Relaxed crystal structures

Ag3BO3 (R-3c), relaxed in r2SCAN+rVV10:
{"group": "R-3c", "cell": {"a": 10, "c": 12.837}, "sites": [["Ag", "36f", 0.0037, 0.4924, 0.1213], ["B", "12c", 0, 0, 0.1255], ["O", "36f", 0.0142, 0.144, 0.1246]]}

Li3BO3 (Pnma), relaxed in r2SCAN+rVV10:
{"group": "Pnma", "cell": {"a": 10.377, "b": 3.524, "c": 6.988}, "sites": [["Li", "4c", 0.063, 0.25, 0.088], ["Li", "4c", 0.2831, 0.25, 0.51], ["Li", "4c", 0.3981, 0.25, 0.9357], ["B", "4c", 0.092, 0.25, 0.76], ["O", "4c", 0.1088, 0.25, 0.5675], ["O", "4c", 0.1914, 0.25, 0.892], ["O", "4c", 0.465, 0.25, 0.6665]]}

B2O3 (P63/m), relaxed in r2SCAN+rVV10:
{"group": "P6_3/m", "cell": {"a": 6.613, "c": 5.806}, "sites": [["B", "6h", 0.2357, 0.1659, 0.25], ["O", "6h", 0.0688, 0.2335, 0.25], ["O", "6h", 0.4619, 0.3366, 0.25], ["B", "2d", "2/3", "1/3", 0.25]]}

B3O3S (P-1), relaxed in r2SCAN+rVV10:
{"group": "P-1", "cell": {"a": 6.358, "b": 6.348, "c": 20.64, "alpha": 69.29, "beta": 91.63, "gamma": 120.1}, "sites": [["B", "2i", 0.9705, 0.9344, 0.0446], ["B", "2i", 0.4721, 0.9345, 0.0447], ["B", "2i", 0.9706, 0.433, 0.0446], ["B", "2i", 0.4713, 0.4339, 0.0445], ["S", "2i", 0.2767, 0.5379, 0.0873], ["S", "2i", 0.7768, 0.5387, 0.0864], ["S", "2i", 0.2774, 0.0382, 0.0874], ["S", "2i", 0.7768, 0.0368, 0.0877], ["B", "2i", 0.6758, 0.2786, 0.2475], ["B", "2i", 0.2531, 0.1281, 0.2734], ["B", "2i", 0.3729, 0.8432, 0.2643], ["B", "2i", 0.0992, 0.4163, 0.2591], ["O", "2i", 0.4958, 0.3313, 0.2538], ["O", "2i", 0.192, -0.124, 0.2852], ["O", "2i", 0.6155, 0.0412, 0.2465], ["O", "2i", 0.9148, 0.4644, 0.2427], ["O", "2i", 0.065, 0.1709, 0.2768], ["O", "2i", 0.3225, 0.6167, 0.2597], ["B", "2i", 0.4943, 0.3364, 0.407], ["B", "2i", 0.901, 0.4396, 0.4139], ["B", "2i", 0.7727, 0.7015, 0.4342], ["B", "2i", 0.0562, 0.154, 0.4197], ["O", "2i", 0.6804, 0.2981, 0.3953], ["O", "2i", 0.947, 0.6364, 0.4352], ["O", "2i", 0.5412, 0.545, 0.4238], ["O", "2i", 0.2631, 0.1531, 0.4046], ["O", "2i", 0.0809, 0.3864, 0.4119], ["O", "2i", 0.8277, 0.9277, 0.4417]]}
